Relaxed surfaces of MoIr5Pt3 (R-3m)

Miller indices refer to the conventional cell with roughly a = 5.5 Å, c = 60.4 Å. A slab's termination, or an adsorbate's site, needn't be the most stable one. Unless it was free, the lattice is the bulk crystal's, which may come from another functional.

A (0001) slab (20 Ir, 4 Mo and 12 Pt atoms), relaxed in RPBE with the first 20 atoms held:
36
Lattice="5.5637 0 0 -2.7818 4.8183 0 0 0 32.6071" pbc="T T F"
Ir 0 3.212 11.937
Ir 1.375 0.794 11.979
Ir 4.188 0.794 11.979
Ir 2.782 3.23 11.979
Mo 0 0 14.142
Ir 2.782 0.006 14.155
Ir 1.396 2.406 14.155
Ir 4.168 2.406 14.155
Ir 1.395 0.806 16.361
Ir 4.168 0.806 16.361
Mo 0 3.212 16.363
Ir 2.782 3.207 16.361
Mo 0 0 18.577
Ir 2.782 0.005 18.579
Ir 1.395 2.407 18.579
Ir 4.168 2.407 18.579
Ir 1.396 0.806 20.785
Ir 4.168 0.806 20.785
Mo 0 3.212 20.797
Ir 2.782 3.207 20.785
Pt 0 0 7.337
Pt -1.383 2.414 7.303
Pt 1.383 2.414 7.303
Pt 0 4.81 7.303
Pt 2.782 1.606 9.641
Pt 0 1.61 9.696
Pt -1.388 4.014 9.696
Pt 1.388 4.014 9.696
Ir -1.384 2.413 22.938
Ir 1.384 2.413 22.938
Ir 0 4.81 22.938
Ir 0 0 22.986
Pt 0 1.61 25.258
Pt 2.782 1.606 25.326
Pt -1.387 4.013 25.258
Pt 1.387 4.013 25.258

A (0001) slab with H added as an adsorbate (1 H, 20 Ir, 4 Mo and 12 Pt atoms), relaxed in RPBE with the first 28 atoms held:
37
Lattice="5.5637 0 0 -2.7818 4.8183 0 0 0 32.6071" pbc="T T F"
Pt 2.782 1.606 6.031
Pt 0 1.61 6.1
Pt -1.387 4.013 6.1
Pt 1.387 4.013 6.1
Ir 0 0 8.371
Ir -1.384 2.413 8.419
Ir 1.384 2.413 8.419
Ir 0 4.81 8.419
Ir 1.396 0.806 10.573
Ir 4.168 0.806 10.573
Mo 0 3.212 10.56
Ir 2.782 3.207 10.573
Mo 0 0 12.781
Ir 2.782 0.005 12.778
Ir 1.395 2.407 12.778
Ir 4.168 2.407 12.778
Ir 1.395 0.806 14.996
Ir 4.168 0.806 14.996
Mo 0 3.212 14.994
Ir 2.782 3.207 14.996
Mo 0 0 17.215
Ir 2.782 0.006 17.202
Ir 1.396 2.406 17.202
Ir 4.168 2.406 17.202
Ir 1.375 0.794 19.378
Ir 4.188 0.794 19.378
Ir 0 3.212 19.42
Ir 2.782 3.23 19.378
Pt 0.001 1.609 21.661
Pt -1.386 4.013 21.661
Pt 1.389 4.013 21.661
Pt 2.783 1.606 21.753
Pt -2.781 4.818 24.015
Pt 2.783 0.02 24.132
Pt 1.409 2.398 24.132
Pt 4.156 2.398 24.132
H 0 3.212 25.049

A (0001) slab with H added as an adsorbate (1 H, 20 Ir, 4 Mo and 12 Pt atoms), relaxed in RPBE with the first 28 atoms held:
37
Lattice="5.5637 0 0 -2.7818 4.8183 0 0 0 32.6071" pbc="T T F"
Pt 2.782 1.606 6.031
Pt 0 1.61 6.1
Pt -1.387 4.013 6.1
Pt 1.387 4.013 6.1
Ir 0 0 8.371
Ir -1.384 2.413 8.419
Ir 1.384 2.413 8.419
Ir 0 4.81 8.419
Ir 1.396 0.806 10.573
Ir 4.168 0.806 10.573
Mo 0 3.212 10.56
Ir 2.782 3.207 10.573
Mo 0 0 12.781
Ir 2.782 0.005 12.778
Ir 1.395 2.407 12.778
Ir 4.168 2.407 12.778
Ir 1.395 0.806 14.996
Ir 4.168 0.806 14.996
Mo 0 3.212 14.994
Ir 2.782 3.207 14.996
Mo 0 0 17.215
Ir 2.782 0.006 17.202
Ir 1.396 2.406 17.202
Ir 4.168 2.406 17.202
Ir 1.375 0.794 19.378
Ir 4.188 0.794 19.378
Ir 0 3.212 19.42
Ir 2.782 3.23 19.378
Pt 0 1.608 21.667
Pt 2.782 1.606 21.724
Pt -1.389 4.014 21.667
Pt 1.389 4.014 21.667
Pt 0 0 24.014
Pt -1.362 2.426 24.134
Pt 1.362 2.426 24.134
Pt 0 4.785 24.134
H 2.782 1.606 25.022

A (0001) slab with O added as an adsorbate (20 Ir, 4 Mo, 1 O and 12 Pt atoms), relaxed in RPBE with the first 28 atoms held:
37
Lattice="5.5637 0 0 -2.7818 4.8183 0 0 0 32.6071" pbc="T T F"
Pt 2.782 1.606 6.031
Pt 0 1.61 6.1
Pt -1.387 4.013 6.1
Pt 1.387 4.013 6.1
Ir 0 0 8.371
Ir -1.384 2.413 8.419
Ir 1.384 2.413 8.419
Ir 0 4.81 8.419
Ir 1.396 0.806 10.573
Ir 4.168 0.806 10.573
Mo 0 3.212 10.56
Ir 2.782 3.207 10.573
Mo 0 0 12.781
Ir 2.782 0.005 12.778
Ir 1.395 2.407 12.778
Ir 4.168 2.407 12.778
Ir 1.395 0.806 14.996
Ir 4.168 0.806 14.996
Mo 0 3.212 14.994
Ir 2.782 3.207 14.996
Mo 0 0 17.215
Ir 2.782 0.006 17.202
Ir 1.396 2.406 17.202
Ir 4.168 2.406 17.202
Ir 1.375 0.794 19.378
Ir 4.188 0.794 19.378
Ir 0 3.212 19.42
Ir 2.782 3.23 19.378
Pt 0 1.605 21.644
Pt -1.392 4.015 21.643
Pt 1.392 4.015 21.643
Pt 2.782 1.606 21.849
Pt 2.782 4.816 23.966
Pt 2.782 0.038 24.122
Pt 1.426 2.387 24.123
Pt 4.138 2.387 24.123
O 0 3.21 25.345

A (0001) slab with O added as an adsorbate (20 Ir, 4 Mo, 1 O and 12 Pt atoms), relaxed in RPBE with the first 28 atoms held:
37
Lattice="5.5637 0 0 -2.7818 4.8183 0 0 0 32.6071" pbc="T T F"
Pt 0 0 6.087
Pt -1.383 2.414 6.053
Pt 1.383 2.414 6.053
Pt 0 4.81 6.053
Pt 0 1.61 8.446
Pt 2.782 1.606 8.391
Pt -1.388 4.014 8.446
Pt 1.388 4.014 8.446
Ir 1.375 0.794 10.729
Ir 4.188 0.794 10.729
Ir 0 3.212 10.687
Ir 2.782 3.23 10.729
Mo 0 0 12.892
Ir 2.782 0.006 12.905
Ir 1.396 2.406 12.905
Ir 4.168 2.406 12.905
Ir 1.395 0.806 15.111
Ir 4.168 0.806 15.111
Mo 0 3.212 15.113
Ir 2.782 3.207 15.111
Mo 0 0 17.327
Ir 2.782 0.005 17.329
Ir 1.395 2.407 17.329
Ir 4.168 2.407 17.329
Ir 1.396 0.806 19.535
Ir 4.168 0.806 19.535
Mo 0 3.212 19.547
Ir 2.782 3.207 19.535
Ir -1.388 2.411 21.687
Ir 1.388 2.411 21.687
Ir 0 4.815 21.687
Ir 0 0 21.88
Pt 0 1.595 24.055
Pt 2.782 1.606 24.06
Pt -1.401 4.021 24.055
Pt 1.4 4.021 24.055
O -0.001 3.213 25.393
